Relaxed structures from a DFT study of Ru(EtCp) adsorbed on Ru(10-15)

They can include metastable forms and reference structures, such as a clean host or a free molecule. Learned potentials proposed many of the starting structures, and made any amorphous part.

A slab (C7H9Ru81), relaxed in rev-vdW-DF2 with the first 40 atoms held:
97
Lattice="12.5651 0 0 -1.1695 10.7792 0 0 0 25" pbc="T T F"
Ru 6.883 0.747 6
Ru 6.591 3.442 6
Ru 6.299 6.136 6
Ru 6.006 8.831 6
Ru 0.308 0.034 6.134
Ru 0.016 2.728 6.134
Ru -0.276 5.423 6.134
Ru -0.569 8.118 6.134
Ru 4.544 1.856 6.803
Ru 4.252 4.551 6.803
Ru 3.96 7.246 6.803
Ru 3.667 9.941 6.803
Ru 10.535 1.143 6.937
Ru 10.242 3.838 6.937
Ru 9.95 6.533 6.937
Ru 9.657 9.227 6.937
Ru 2.498 0.271 7.607
Ru 2.205 2.966 7.607
Ru 1.913 5.661 7.607
Ru 1.621 8.355 7.607
Ru 8.196 2.252 7.741
Ru 7.903 4.947 7.741
Ru 7.611 7.642 7.741
Ru 7.318 10.337 7.741
Ru 0.159 1.381 8.411
Ru -0.134 4.075 8.411
Ru -0.426 6.77 8.411
Ru -0.718 9.465 8.411
Ru 6.149 0.667 8.544
Ru 5.857 3.362 8.544
Ru 5.564 6.057 8.544
Ru 5.272 8.752 8.544
Ru 10.385 2.49 9.214
Ru 10.092 5.185 9.214
Ru 9.8 7.88 9.214
Ru 9.508 10.574 9.214
Ru 3.81 1.777 9.348
Ru 3.518 4.471 9.348
Ru 3.225 7.166 9.348
Ru 2.933 9.861 9.348
Ru 8.34 0.908 10.004
Ru 8.056 3.601 10.008
Ru 7.755 6.291 10.004
Ru 7.465 8.991 10.018
Ru 1.768 0.192 10.12
Ru 1.474 2.887 10.113
Ru 1.186 5.579 10.113
Ru 0.89 8.277 10.119
Ru 5.997 2.02 10.8
Ru 5.705 4.704 10.801
Ru 5.42 7.409 10.799
Ru 5.127 10.097 10.797
Ru 11.976 1.294 10.948
Ru 11.673 3.992 10.946
Ru 11.388 6.693 10.945
Ru 11.1 9.383 10.929
Ru 3.634 3.12 11.642
Ru 3.345 5.816 11.647
Ru 3.045 8.511 11.646
Ru 3.925 0.425 11.653
Ru 9.624 2.406 11.73
Ru 9.332 5.104 11.736
Ru 9.056 7.75 11.745
Ru 8.748 10.539 11.748
Ru 1.6 1.555 12.328
Ru 1.282 4.229 12.327
Ru 1.02 6.904 12.324
Ru 0.69 9.617 12.328
Ru 7.538 0.836 12.474
Ru 7.261 3.516 12.473
Ru 6.955 6.194 12.476
Ru 6.673 8.907 12.535
Ru 11.903 2.653 13.095
Ru 11.618 5.357 13.087
Ru 11.269 8.047 13.093
Ru 10.979 10.713 13.092
Ru 5.314 1.939 13.236
Ru 5.022 4.636 13.236
Ru 4.732 7.332 13.232
Ru 4.438 10.025 13.23
Ru 8.993 9.162 13.918
H 10.696 1.896 14.914
H 8.328 1.042 15.226
H 8.195 6.879 15.642
C 8.514 7.915 15.728
H 6.573 9.047 15.664
C 7.659 9.066 15.72
C 9.86 8.378 15.842
C 8.463 10.251 15.848
C 10.17 1.964 15.898
H 10.75 7.754 15.922
C 9.829 9.815 15.906
C 9.113 0.871 15.988
H 9.711 2.96 15.951
H 10.698 10.457 16.04
H 10.929 1.882 16.69
H 8.599 0.949 16.965

A slab (C7H9Ru81), relaxed in rev-vdW-DF2 with the first 40 atoms held:
97
Lattice="12.5651 0 0 -1.1695 10.7792 0 0 0 25" pbc="T T F"
Ru 6.883 0.747 6
Ru 6.591 3.442 6
Ru 6.299 6.136 6
Ru 6.006 8.831 6
Ru 0.308 0.034 6.134
Ru 0.016 2.728 6.134
Ru -0.276 5.423 6.134
Ru -0.569 8.118 6.134
Ru 4.544 1.856 6.803
Ru 4.252 4.551 6.803
Ru 3.96 7.246 6.803
Ru 3.667 9.941 6.803
Ru 10.535 1.143 6.937
Ru 10.242 3.838 6.937
Ru 9.95 6.533 6.937
Ru 9.657 9.227 6.937
Ru 2.498 0.271 7.607
Ru 2.205 2.966 7.607
Ru 1.913 5.661 7.607
Ru 1.621 8.355 7.607
Ru 8.196 2.252 7.741
Ru 7.903 4.947 7.741
Ru 7.611 7.642 7.741
Ru 7.318 10.337 7.741
Ru 0.159 1.381 8.411
Ru -0.134 4.075 8.411
Ru -0.426 6.77 8.411
Ru -0.718 9.465 8.411
Ru 6.149 0.667 8.544
Ru 5.857 3.362 8.544
Ru 5.564 6.057 8.544
Ru 5.272 8.752 8.544
Ru 10.385 2.49 9.214
Ru 10.092 5.185 9.214
Ru 9.8 7.88 9.214
Ru 9.508 10.574 9.214
Ru 3.81 1.777 9.348
Ru 3.518 4.471 9.348
Ru 3.225 7.166 9.348
Ru 2.933 9.861 9.348
Ru 8.341 0.909 10.005
Ru 8.057 3.6 10.009
Ru 7.755 6.291 10.003
Ru 7.465 8.99 10.015
Ru 1.769 0.191 10.119
Ru 1.474 2.889 10.114
Ru 1.186 5.579 10.113
Ru 0.888 8.276 10.12
Ru 5.999 2.021 10.8
Ru 5.706 4.704 10.801
Ru 5.418 7.409 10.799
Ru 5.127 10.098 10.798
Ru 11.974 1.292 10.945
Ru 11.676 3.996 10.948
Ru 11.395 6.693 10.947
Ru 11.1 9.387 10.933
Ru 3.633 3.12 11.642
Ru 3.345 5.814 11.648
Ru 3.042 8.512 11.646
Ru 3.927 0.424 11.652
Ru 9.625 2.406 11.738
Ru 9.328 5.103 11.732
Ru 9.053 7.75 11.74
Ru 8.749 10.538 11.751
Ru 1.603 1.555 12.324
Ru 1.281 4.231 12.328
Ru 1.031 6.904 12.325
Ru 0.691 9.623 12.328
Ru 7.538 0.834 12.475
Ru 7.261 3.518 12.473
Ru 6.955 6.195 12.475
Ru 6.67 8.905 12.525
Ru 11.912 2.639 13.087
Ru 11.601 5.341 13.096
Ru 11.277 8.066 13.087
Ru 10.963 10.727 13.095
Ru 5.313 1.938 13.235
Ru 5.023 4.636 13.237
Ru 4.729 7.331 13.231
Ru 4.437 10.025 13.231
Ru 8.987 9.146 13.92
H 10.38 5.811 14.922
H -0.676 7.929 15.301
H 6.551 8.983 15.64
H 8.207 6.852 15.675
C 8.514 7.893 15.746
C 7.634 9.025 15.712
H 9.22 0.455 15.814
H 11.921 5.548 15.844
C 8.423 10.213 15.818
C 10.941 6.052 15.86
C 9.858 8.372 15.872
C 9.794 9.813 15.903
C 11.111 7.559 16.021
H 10.648 10.477 16.039
H 10.35 5.605 16.674
H 11.558 7.777 17.009

A slab (C7H9Ru81), relaxed in rev-vdW-DF2 with the first 40 atoms held:
97
Lattice="12.5651 0 0 -1.1695 10.7792 0 0 0 25" pbc="T T F"
Ru 6.883 0.747 6
Ru 6.591 3.442 6
Ru 6.299 6.136 6
Ru 6.006 8.831 6
Ru 0.308 0.034 6.134
Ru 0.016 2.728 6.134
Ru -0.276 5.423 6.134
Ru -0.569 8.118 6.134
Ru 4.544 1.856 6.803
Ru 4.252 4.551 6.803
Ru 3.96 7.246 6.803
Ru 3.667 9.941 6.803
Ru 10.535 1.143 6.937
Ru 10.242 3.838 6.937
Ru 9.95 6.533 6.937
Ru 9.657 9.227 6.937
Ru 2.498 0.271 7.607
Ru 2.205 2.966 7.607
Ru 1.913 5.661 7.607
Ru 1.621 8.355 7.607
Ru 8.196 2.252 7.741
Ru 7.903 4.947 7.741
Ru 7.611 7.642 7.741
Ru 7.318 10.337 7.741
Ru 0.159 1.381 8.411
Ru -0.134 4.075 8.411
Ru -0.426 6.77 8.411
Ru -0.718 9.465 8.411
Ru 6.149 0.667 8.544
Ru 5.857 3.362 8.544
Ru 5.564 6.057 8.544
Ru 5.272 8.752 8.544
Ru 10.385 2.49 9.214
Ru 10.092 5.185 9.214
Ru 9.8 7.88 9.214
Ru 9.508 10.574 9.214
Ru 3.81 1.777 9.348
Ru 3.518 4.471 9.348
Ru 3.225 7.166 9.348
Ru 2.933 9.861 9.348
Ru 8.341 0.909 10.005
Ru 8.057 3.6 10.009
Ru 7.755 6.291 10.003
Ru 7.465 8.99 10.016
Ru 1.769 0.191 10.119
Ru 1.474 2.889 10.113
Ru 1.186 5.579 10.113
Ru 0.888 8.276 10.12
Ru 5.999 2.021 10.8
Ru 5.706 4.704 10.801
Ru 5.418 7.409 10.799
Ru 5.127 10.098 10.798
Ru 11.974 1.293 10.944
Ru 11.676 3.995 10.948
Ru 11.394 6.694 10.948
Ru 11.1 9.387 10.933
Ru 3.633 3.121 11.642
Ru 3.345 5.814 11.648
Ru 3.042 8.512 11.646
Ru 3.927 0.424 11.652
Ru 9.625 2.406 11.738
Ru 9.328 5.104 11.733
Ru 9.053 7.75 11.741
Ru 8.749 10.539 11.75
Ru 1.603 1.555 12.324
Ru 1.281 4.231 12.328
Ru 1.031 6.904 12.325
Ru 0.691 9.623 12.328
Ru 7.538 0.834 12.475
Ru 7.261 3.518 12.473
Ru 6.955 6.195 12.475
Ru 6.67 8.904 12.525
Ru 11.912 2.64 13.087
Ru 11.601 5.341 13.095
Ru 11.276 8.066 13.088
Ru 10.963 10.728 13.095
Ru 5.313 1.938 13.235
Ru 5.023 4.636 13.237
Ru 4.729 7.331 13.231
Ru 4.438 10.025 13.231
Ru 8.986 9.147 13.919
H 10.43 5.811 14.978
H -0.668 7.956 15.285
H 6.553 8.962 15.64
H 8.239 6.853 15.686
C 7.636 9.018 15.712
H 9.192 0.455 15.801
C 8.531 7.899 15.752
C 8.409 10.218 15.811
H 11.956 5.593 15.927
C 10.974 6.089 15.916
C 9.868 8.397 15.875
C 9.785 9.837 15.898
C 11.132 7.601 16.028
H 10.63 10.513 16.032
H 10.375 5.668 16.739
H 11.592 7.855 17.001

A slab (C7H9Ru81), relaxed in rev-vdW-DF2 with the first 40 atoms held:
97
Lattice="12.5651 0 0 -1.1695 10.7792 0 0 0 25" pbc="T T F"
Ru 6.883 0.747 6
Ru 6.591 3.442 6
Ru 6.299 6.136 6
Ru 6.006 8.831 6
Ru 0.308 0.034 6.134
Ru 0.016 2.728 6.134
Ru -0.276 5.423 6.134
Ru -0.569 8.118 6.134
Ru 4.544 1.856 6.803
Ru 4.252 4.551 6.803
Ru 3.96 7.246 6.803
Ru 3.667 9.941 6.803
Ru 10.535 1.143 6.937
Ru 10.242 3.838 6.937
Ru 9.95 6.533 6.937
Ru 9.657 9.227 6.937
Ru 2.498 0.271 7.607
Ru 2.205 2.966 7.607
Ru 1.913 5.661 7.607
Ru 1.621 8.355 7.607
Ru 8.196 2.252 7.741
Ru 7.903 4.947 7.741
Ru 7.611 7.642 7.741
Ru 7.318 10.337 7.741
Ru 0.159 1.381 8.411
Ru -0.134 4.075 8.411
Ru -0.426 6.77 8.411
Ru -0.718 9.465 8.411
Ru 6.149 0.667 8.544
Ru 5.857 3.362 8.544
Ru 5.564 6.057 8.544
Ru 5.272 8.752 8.544
Ru 10.385 2.49 9.214
Ru 10.092 5.185 9.214
Ru 9.8 7.88 9.214
Ru 9.508 10.574 9.214
Ru 3.81 1.777 9.348
Ru 3.518 4.471 9.348
Ru 3.225 7.166 9.348
Ru 2.933 9.861 9.348
Ru 8.34 0.909 10.004
Ru 8.056 3.6 10.008
Ru 7.756 6.292 10.004
Ru 7.465 8.99 10.018
Ru 1.768 0.191 10.118
Ru 1.475 2.888 10.113
Ru 1.184 5.579 10.112
Ru 0.89 8.276 10.121
Ru 5.999 2.02 10.8
Ru 5.704 4.703 10.801
Ru 5.419 7.409 10.798
Ru 5.128 10.096 10.799
Ru 11.974 1.294 10.944
Ru 11.674 3.995 10.946
Ru 11.389 6.694 10.949
Ru 11.1 9.385 10.929
Ru 3.635 3.121 11.641
Ru 3.344 5.815 11.648
Ru 3.043 8.512 11.646
Ru 3.927 0.424 11.653
Ru 9.624 2.406 11.738
Ru 9.331 5.103 11.729
Ru 9.051 7.752 11.747
Ru 8.753 10.542 11.746
Ru 1.601 1.554 12.325
Ru 1.282 4.23 12.327
Ru 1.02 6.903 12.328
Ru 0.69 9.619 12.328
Ru 7.538 0.834 12.474
Ru 7.261 3.516 12.473
Ru 6.955 6.193 12.475
Ru 6.674 8.901 12.534
Ru 11.913 2.647 13.086
Ru 11.609 5.349 13.096
Ru 11.27 8.063 13.09
Ru 10.975 10.727 13.094
Ru 5.314 1.938 13.235
Ru 5.023 4.635 13.237
Ru 4.731 7.332 13.231
Ru 4.439 10.024 13.232
Ru 8.996 9.143 13.919
H 10.397 5.901 14.918
H 7.882 6.107 15.215
H 8.81 0.372 15.64
H 6.615 8.644 15.653
C 7.671 8.899 15.714
C 8.21 10.228 15.727
C 8.746 7.955 15.846
C 9.628 10.119 15.849
H 11.501 0.167 15.93
H 9.703 4.598 15.927
C 9.894 5.679 15.894
C 9.958 8.72 15.912
C 8.595 6.469 15.981
H 10.961 8.318 16.048
H 10.602 5.939 16.694
H 8.114 6.261 16.956

A slab (C7H9Ru81), relaxed in rev-vdW-DF2 with the first 40 atoms held:
97
Lattice="12.5651 0 0 -1.1695 10.7792 0 0 0 25" pbc="T T F"
Ru 6.883 0.747 6
Ru 6.591 3.442 6
Ru 6.299 6.136 6
Ru 6.006 8.831 6
Ru 0.308 0.034 6.134
Ru 0.016 2.728 6.134
Ru -0.276 5.423 6.134
Ru -0.569 8.118 6.134
Ru 4.544 1.856 6.803
Ru 4.252 4.551 6.803
Ru 3.96 7.246 6.803
Ru 3.667 9.941 6.803
Ru 10.535 1.143 6.937
Ru 10.242 3.838 6.937
Ru 9.95 6.533 6.937
Ru 9.657 9.227 6.937
Ru 2.498 0.271 7.607
Ru 2.205 2.966 7.607
Ru 1.913 5.661 7.607
Ru 1.621 8.355 7.607
Ru 8.196 2.252 7.741
Ru 7.903 4.947 7.741
Ru 7.611 7.642 7.741
Ru 7.318 10.337 7.741
Ru 0.159 1.381 8.411
Ru -0.134 4.075 8.411
Ru -0.426 6.77 8.411
Ru -0.718 9.465 8.411
Ru 6.149 0.667 8.544
Ru 5.857 3.362 8.544
Ru 5.564 6.057 8.544
Ru 5.272 8.752 8.544
Ru 10.385 2.49 9.214
Ru 10.092 5.185 9.214
Ru 9.8 7.88 9.214
Ru 9.508 10.574 9.214
Ru 3.81 1.777 9.348
Ru 3.518 4.471 9.348
Ru 3.225 7.166 9.348
Ru 2.933 9.861 9.348
Ru 8.341 0.909 10.005
Ru 8.056 3.6 10.008
Ru 7.755 6.29 10.004
Ru 7.464 8.989 10.018
Ru 1.768 0.191 10.119
Ru 1.475 2.888 10.112
Ru 1.185 5.579 10.112
Ru 0.889 8.277 10.12
Ru 5.998 2.02 10.801
Ru 5.704 4.703 10.801
Ru 5.419 7.408 10.799
Ru 5.127 10.096 10.799
Ru 11.974 1.294 10.945
Ru 11.671 3.994 10.945
Ru 11.388 6.694 10.947
Ru 11.099 9.385 10.929
Ru 3.634 3.12 11.642
Ru 3.345 5.815 11.646
Ru 3.043 8.512 11.646
Ru 3.926 0.423 11.653
Ru 9.625 2.407 11.739
Ru 9.333 5.104 11.734
Ru 9.054 7.749 11.743
Ru 8.75 10.542 11.746
Ru 1.601 1.555 12.325
Ru 1.282 4.23 12.325
Ru 1.02 6.904 12.326
Ru 0.687 9.619 12.329
Ru 7.54 0.832 12.475
Ru 7.26 3.514 12.473
Ru 6.953 6.193 12.476
Ru 6.67 8.903 12.535
Ru 11.911 2.653 13.087
Ru 11.618 5.352 13.088
Ru 11.265 8.053 13.095
Ru 10.973 10.725 13.094
Ru 5.313 1.938 13.236
Ru 5.019 4.633 13.236
Ru 4.729 7.331 13.232
Ru 4.439 10.024 13.232
Ru 8.987 9.158 13.913
H 7.69 6.097 15.143
H 9.43 5.89 15.331
H 6.623 8.642 15.663
C 7.689 8.851 15.719
H 8.921 0.324 15.785
C 8.548 6.376 15.786
C 8.728 7.859 15.754
C 9.972 8.57 15.847
C 8.283 10.155 15.8
H 10.956 8.108 15.947
C 9.698 9.982 15.881
H 10.436 10.774 15.998
H 8.18 4.756 17.189
C 8.317 5.847 17.206
H 7.418 6.296 17.655
H 9.172 6.075 17.86

A slab (C7H9Ru81), relaxed in rev-vdW-DF2 with the first 40 atoms held:
97
Lattice="12.5651 0 0 -1.1695 10.7792 0 0 0 25" pbc="T T F"
Ru 6.883 0.747 6
Ru 6.591 3.442 6
Ru 6.299 6.136 6
Ru 6.006 8.831 6
Ru 0.308 0.034 6.134
Ru 0.016 2.728 6.134
Ru -0.276 5.423 6.134
Ru -0.569 8.118 6.134
Ru 4.544 1.856 6.803
Ru 4.252 4.551 6.803
Ru 3.96 7.246 6.803
Ru 3.667 9.941 6.803
Ru 10.535 1.143 6.937
Ru 10.242 3.838 6.937
Ru 9.95 6.533 6.937
Ru 9.657 9.227 6.937
Ru 2.498 0.271 7.607
Ru 2.205 2.966 7.607
Ru 1.913 5.661 7.607
Ru 1.621 8.355 7.607
Ru 8.196 2.252 7.741
Ru 7.903 4.947 7.741
Ru 7.611 7.642 7.741
Ru 7.318 10.337 7.741
Ru 0.159 1.381 8.411
Ru -0.134 4.075 8.411
Ru -0.426 6.77 8.411
Ru -0.718 9.465 8.411
Ru 6.149 0.667 8.544
Ru 5.857 3.362 8.544
Ru 5.564 6.057 8.544
Ru 5.272 8.752 8.544
Ru 10.385 2.49 9.214
Ru 10.092 5.185 9.214
Ru 9.8 7.88 9.214
Ru 9.508 10.574 9.214
Ru 3.81 1.777 9.348
Ru 3.518 4.471 9.348
Ru 3.225 7.166 9.348
Ru 2.933 9.861 9.348
Ru 8.335 0.906 10.008
Ru 8.049 3.608 10.009
Ru 7.76 6.297 10.006
Ru 7.466 8.981 10.009
Ru 1.765 0.191 10.126
Ru 1.472 2.885 10.127
Ru 1.187 5.58 10.119
Ru 0.896 8.274 10.12
Ru 6.004 2.011 10.792
Ru 5.704 4.716 10.801
Ru 5.414 7.399 10.801
Ru 5.13 10.104 10.794
Ru 11.986 1.299 10.926
Ru 11.388 6.686 10.945
Ru 11.096 9.39 10.948
Ru 11.688 3.991 10.956
Ru 3.925 0.428 11.644
Ru 3.341 5.816 11.646
Ru 3.053 8.511 11.645
Ru 9.615 2.49 11.708
Ru 3.634 3.121 11.651
Ru 9.327 5.107 11.723
Ru 9.041 7.792 11.729
Ru 8.764 10.409 11.714
Ru 1.599 1.534 12.317
Ru 1.312 4.25 12.325
Ru 0.983 6.923 12.327
Ru 0.728 9.592 12.323
Ru 7.247 3.527 12.481
Ru 6.966 6.208 12.475
Ru 6.666 8.894 12.484
Ru 7.55 0.819 12.564
Ru 11.815 2.622 13.14
Ru 11.618 5.357 13.115
Ru 11.324 8.049 13.089
Ru 5.32 1.94 13.235
Ru 5.02 4.639 13.236
Ru 4.727 7.326 13.236
Ru 4.442 10.029 13.235
Ru 10.967 10.747 13.157
Ru 9.749 1.04 13.755
H 10.238 5.111 14.63
C 0.341 0.801 15.127
C 0.027 2.243 15.163
H 1.349 0.41 15.271
C 11.704 0.08 15.42
H 0.782 2.995 15.402
H 11.953 5.082 15.371
C 11.192 2.38 15.493
C 10.863 4.952 15.556
C 10.63 1.043 15.674
H 10.492 9.82 15.747
H 9.444 3.437 16.121
C 10.537 3.578 16.135
H 10.562 5.767 16.231
H 9.806 0.847 16.369
H 10.835 3.568 17.202
